Relaxed crystal structures

LiSH (Cc), relaxed in r2SCAN:
{"group": "Cc", "cell": {"a": 5.548, "b": 5.55, "c": 6.11, "beta": 92.63}, "sites": [["Li", "4a", 0, -0.0133, 0], ["S", "4a", 0.2651, 0.2371, 0.2501], ["H", "4a", 0.4361, 0.0683, 0.2864]]}

Li3SbS3 (R3m), relaxed in r2SCAN:
{"group": "R3m", "cell": {"a": 10.675, "c": 4.252}, "sites": [["Li", "9b", 0.1452, 0.8548, 0], ["Sb", "3a", 0, 0, 0.568], ["S", "9b", 0.2164, 0.7836, 0.5018]]}

LiMgPS4 (I-4), relaxed in PBEsol:
{"group": "I-4", "cell": {"a": 5.994, "c": 8.699}, "sites": [["P", "2a", 0, 0, 0], ["Mg", "2c", 0, 0.5, 0.25], ["Li", "2d", 0, 0.5, 0.75], ["S", "8g", 0.2131, 0.2063, 0.1179]]}

LiMgPS4 (I-4), relaxed in r2SCAN:
{"group": "I-4", "cell": {"a": 5.994, "c": 8.895}, "sites": [["P", "2a", 0, 0, 0], ["Mg", "2c", 0, 0.5, 0.25], ["Li", "2d", 0, 0.5, 0.75], ["S", "8g", 0.2095, 0.2056, 0.1181]]}

LiCdPS4 (I-4), relaxed in r2SCAN:
{"group": "I-4", "cell": {"a": 5.998, "c": 9.17}, "sites": [["P", "2a", 0, 0, 0], ["Cd", "2c", 0, 0.5, 0.25], ["Li", "2d", 0, 0.5, 0.75], ["S", "8g", 0.2163, 0.2003, 0.113]]}

Li2CaSnS4 (I-42m), relaxed in r2SCAN:
{"group": "I-42m", "cell": {"a": 6.499, "c": 8.153}, "sites": [["Ca", "2a", 0, 0, 0], ["Sn", "2b", 0, 0, 0.5], ["Li", "4d", 0, 0.5, 0.25], ["S", "8i", 0.2176, 0.2176, 0.3386]]}

Li2SrSnS4 (I-42m), relaxed in r2SCAN:
{"group": "I-42m", "cell": {"a": 6.69, "c": 8.014}, "sites": [["Sr", "2a", 0, 0, 0], ["Sn", "2b", 0, 0, 0.5], ["Li", "4d", 0, 0.5, 0.25], ["S", "8i", 0.2074, 0.2074, 0.3289]]}

Li2CaSnS4 (Pmn21), relaxed in PBEsol:
{"group": "Pmn2_1", "cell": {"a": 8.723, "b": 6.777, "c": 6.284}, "sites": [["Li", "4b", 0.2485, 0.1784, 0], ["Ca", "2a", 0, 0.314, 0.4861], ["Sn", "2a", 0, 0.6815, 0.0151], ["S", "2a", 0, 0.3345, 0.9302], ["S", "2a", 0, 0.7076, 0.3965], ["S", "4b", 0.2236, 0.8415, 0.8802]]}

Li2SrSnS4 (I-42m), relaxed in PBEsol:
{"group": "I-42m", "cell": {"a": 6.648, "c": 7.834}, "sites": [["Sr", "2a", 0, 0, 0], ["Sn", "2b", 0, 0, 0.5], ["Li", "4d", 0, 0.5, 0.25], ["S", "8i", 0.2088, 0.2088, 0.3243]]}
